Relaxed structures from a DFT study of a single Rh adatom on Rh(111) under 1.5% of biaxial tension

They can include metastable forms and reference structures, such as a clean host or a free molecule. Learned potentials proposed many of the starting structures, and made any amorphous part.

A clean slab (Rh64, net moment 0.8 μB), relaxed in r2SCAN+rVV10 with the first 32 atoms held:
64
Lattice="10.8754 0 0 5.4377 9.4183 0 0 0 22.1" pbc="T T F"
Rh 1.359 0.785 2
Rh 4.078 0.785 2
Rh 6.797 0.785 2
Rh 9.516 0.785 2
Rh 2.719 3.139 2
Rh 5.438 3.139 2
Rh 8.156 3.139 2
Rh 10.875 3.139 2
Rh 4.078 5.494 2
Rh 6.797 5.494 2
Rh 9.516 5.494 2
Rh 12.235 5.494 2
Rh 5.438 7.848 2
Rh 8.156 7.848 2
Rh 10.875 7.848 2
Rh 13.594 7.848 2
Rh 2.719 1.57 4.187
Rh 5.438 1.57 4.187
Rh 8.156 1.57 4.187
Rh 10.875 1.57 4.187
Rh 4.078 3.924 4.187
Rh 6.797 3.924 4.187
Rh 9.516 3.924 4.187
Rh 12.235 3.924 4.187
Rh 5.438 6.279 4.187
Rh 8.156 6.279 4.187
Rh 10.875 6.279 4.187
Rh 13.594 6.279 4.187
Rh 6.797 8.633 4.187
Rh 9.516 8.633 4.187
Rh 12.235 8.633 4.187
Rh 14.954 8.633 4.187
Rh 0 0 6.323
Rh 2.719 0 6.323
Rh 5.438 0 6.323
Rh 8.156 0 6.323
Rh 1.359 2.354 6.323
Rh 4.078 2.354 6.323
Rh 6.797 2.354 6.323
Rh 9.516 2.354 6.323
Rh 2.719 4.709 6.323
Rh 5.438 4.709 6.323
Rh 8.156 4.709 6.323
Rh 10.875 4.709 6.323
Rh 4.078 7.064 6.323
Rh 6.797 7.064 6.323
Rh 9.516 7.064 6.323
Rh 12.235 7.064 6.323
Rh 1.359 0.785 8.46
Rh 4.078 0.785 8.46
Rh 6.797 0.785 8.46
Rh 9.516 0.785 8.46
Rh 2.719 3.139 8.46
Rh 5.438 3.139 8.46
Rh 8.156 3.139 8.46
Rh 10.875 3.139 8.46
Rh 4.078 5.494 8.46
Rh 6.797 5.494 8.46
Rh 9.516 5.494 8.46
Rh 12.235 5.494 8.46
Rh 5.438 7.848 8.46
Rh 8.156 7.848 8.46
Rh 10.875 7.848 8.46
Rh 13.594 7.848 8.46

A clean slab (Rh64), relaxed in PBEsol with the first 32 atoms held:
64
Lattice="10.8524 0 0 5.4262 9.3985 0 0 0 22.0534" pbc="T T F"
Rh 1.357 0.783 1.996
Rh 4.07 0.783 1.996
Rh 6.783 0.783 1.996
Rh 9.496 0.783 1.996
Rh 2.713 3.133 1.996
Rh 5.426 3.133 1.996
Rh 8.139 3.133 1.996
Rh 10.852 3.133 1.996
Rh 4.07 5.482 1.996
Rh 6.783 5.482 1.996
Rh 9.496 5.482 1.996
Rh 12.209 5.482 1.996
Rh 5.426 7.832 1.996
Rh 8.139 7.832 1.996
Rh 10.852 7.832 1.996
Rh 13.566 7.832 1.996
Rh 2.713 1.566 4.178
Rh 5.426 1.566 4.178
Rh 8.139 1.566 4.178
Rh 10.852 1.566 4.178
Rh 4.07 3.916 4.178
Rh 6.783 3.916 4.178
Rh 9.496 3.916 4.178
Rh 12.209 3.916 4.178
Rh 5.426 6.266 4.178
Rh 8.139 6.266 4.178
Rh 10.852 6.266 4.178
Rh 13.565 6.266 4.178
Rh 6.783 8.615 4.178
Rh 9.496 8.615 4.178
Rh 12.209 8.615 4.178
Rh 14.922 8.615 4.178
Rh 0 0 6.301
Rh 2.713 0 6.301
Rh 5.426 0 6.301
Rh 8.139 0 6.301
Rh 1.357 2.349 6.301
Rh 4.07 2.349 6.301
Rh 6.783 2.349 6.301
Rh 9.496 2.349 6.301
Rh 2.713 4.699 6.301
Rh 5.426 4.699 6.301
Rh 8.139 4.699 6.301
Rh 10.852 4.699 6.301
Rh 4.07 7.049 6.301
Rh 6.783 7.049 6.301
Rh 9.496 7.049 6.301
Rh 12.209 7.049 6.301
Rh 1.357 0.783 8.429
Rh 4.07 0.783 8.429
Rh 6.783 0.783 8.429
Rh 9.496 0.783 8.429
Rh 2.713 3.133 8.429
Rh 5.426 3.133 8.429
Rh 8.139 3.133 8.429
Rh 10.852 3.133 8.429
Rh 4.07 5.482 8.429
Rh 6.783 5.482 8.429
Rh 9.496 5.482 8.429
Rh 12.209 5.482 8.429
Rh 5.426 7.832 8.429
Rh 8.139 7.832 8.429
Rh 10.852 7.832 8.429
Rh 13.566 7.832 8.429

A clean slab (Rh64), relaxed in RPBE with the first 32 atoms held:
64
Lattice="11.0637 0 0 5.5319 9.5815 0 0 0 22.4828" pbc="T T F"
Rh 1.383 0.798 2.035
Rh 4.149 0.798 2.035
Rh 6.915 0.798 2.035
Rh 9.681 0.798 2.035
Rh 2.766 3.194 2.035
Rh 5.532 3.194 2.035
Rh 8.298 3.194 2.035
Rh 11.064 3.194 2.035
Rh 4.149 5.589 2.035
Rh 6.915 5.589 2.035
Rh 9.681 5.589 2.035
Rh 12.447 5.589 2.035
Rh 5.532 7.985 2.035
Rh 8.298 7.985 2.035
Rh 11.064 7.985 2.035
Rh 13.83 7.985 2.035
Rh 2.766 1.597 4.26
Rh 5.532 1.597 4.26
Rh 8.298 1.597 4.26
Rh 11.064 1.597 4.26
Rh 4.149 3.992 4.26
Rh 6.915 3.992 4.26
Rh 9.681 3.992 4.26
Rh 12.447 3.992 4.26
Rh 5.532 6.388 4.26
Rh 8.298 6.388 4.26
Rh 11.064 6.388 4.26
Rh 13.83 6.388 4.26
Rh 6.915 8.783 4.26
Rh 9.681 8.783 4.26
Rh 12.447 8.783 4.26
Rh 15.213 8.783 4.26
Rh 0 0 6.417
Rh 2.766 0 6.417
Rh 5.532 0 6.417
Rh 8.298 0 6.417
Rh 1.383 2.395 6.417
Rh 4.149 2.395 6.417
Rh 6.915 2.395 6.417
Rh 9.681 2.395 6.417
Rh 2.766 4.791 6.417
Rh 5.532 4.791 6.417
Rh 8.298 4.791 6.417
Rh 11.064 4.791 6.417
Rh 4.149 7.186 6.417
Rh 6.915 7.186 6.417
Rh 9.681 7.186 6.417
Rh 12.447 7.186 6.417
Rh 1.383 0.798 8.589
Rh 4.149 0.798 8.589
Rh 6.915 0.798 8.589
Rh 9.681 0.798 8.589
Rh 2.766 3.194 8.589
Rh 5.532 3.194 8.589
Rh 8.298 3.194 8.589
Rh 11.064 3.194 8.589
Rh 4.149 5.589 8.589
Rh 6.915 5.589 8.589
Rh 9.681 5.589 8.589
Rh 12.447 5.589 8.589
Rh 5.532 7.985 8.589
Rh 8.298 7.985 8.589
Rh 11.064 7.985 8.589
Rh 13.83 7.985 8.589
